Relaxed crystal structures

ScTi (P-6m2), relaxed in r2SCAN:
{"group": "P-6m2", "cell": {"a": 3.127, "c": 4.936}, "sites": [["Sc", "1a", 0, 0, 0], ["Ti", "1d", "1/3", "2/3", 0.5]]}
